Relaxed surfaces of Na2AgSb (Cmcm)

Miller indices refer to the conventional cell with roughly a = 9.3 Å, b = 7.9 Å, c = 5.8 Å. A slab's termination, or an adsorbate's site, needn't be the most stable one. Unless it was free, the lattice is the bulk crystal's, which may come from another functional.

A (110) slab (6 Ag, 12 Na and 6 Sb atoms), relaxed in r2SCAN+rVV10:
24
Lattice="5.7012 0 0 0 6.0377 0 0 0 32.3843" pbc="T T F"
Na 1.425 5.504 7.775
Sb 1.425 2.443 8.456
Na 4.276 3.564 9.275
Ag 0.013 0.98 10.268
Ag 2.838 0.98 10.268
Na 1.425 3.91 11.274
Sb 4.276 5.45 11.926
Na 4.276 2.382 13.061
Na 1.425 0.357 13.367
Sb 1.425 3.329 14.458
Na 4.276 4.877 15.141
Ag 0 1.828 16.192
Ag 2.851 1.828 16.192
Na 1.425 4.818 17.243
Sb 4.276 0.328 17.927
Na 4.276 3.3 19.017
Na 1.425 1.275 19.323
Sb 1.425 4.244 20.459
Na 4.276 5.785 21.11
Ag 2.864 2.677 22.116
Ag 5.688 2.677 22.116
Na 1.425 0.093 23.109
Sb 4.276 1.214 23.928
Na 4.276 4.191 24.609

A (110) slab (8 Ag, 16 Na and 8 Sb atoms), relaxed in r2SCAN+rVV10 with the first 10 atoms held:
32
Lattice="5.7012 0 0 0 6.0377 0 0 0 38.3523" pbc="T T F"
Ag 0 1.828 16.192
Ag 2.851 1.828 16.192
Na 1.425 4.834 17.227
Sb 4.276 0.334 17.933
Na 4.276 3.306 19.006
Na 1.425 1.265 19.346
Sb 1.425 4.237 20.42
Na 4.276 5.775 21.126
Ag 0 2.743 22.16
Ag 2.851 2.743 22.16
Na 1.425 5.504 7.775
Sb 1.425 2.443 8.456
Na 4.276 3.564 9.275
Ag 0.013 0.98 10.268
Ag 2.838 0.98 10.268
Na 1.425 3.91 11.274
Sb 4.276 5.45 11.926
Na 4.276 2.382 13.061
Na 1.425 0.357 13.367
Sb 1.425 3.329 14.458
Na 4.276 4.877 15.141
Na 1.425 5.732 23.211
Sb 4.276 1.242 23.895
Na 4.276 4.214 24.985
Na 1.425 2.189 25.291
Sb 1.425 5.159 26.427
Na 4.276 0.661 27.078
Ag 2.864 3.591 28.084
Ag 5.688 3.591 28.084
Na 1.425 1.007 29.077
Sb 4.276 2.128 29.897
Na 4.276 5.105 30.577
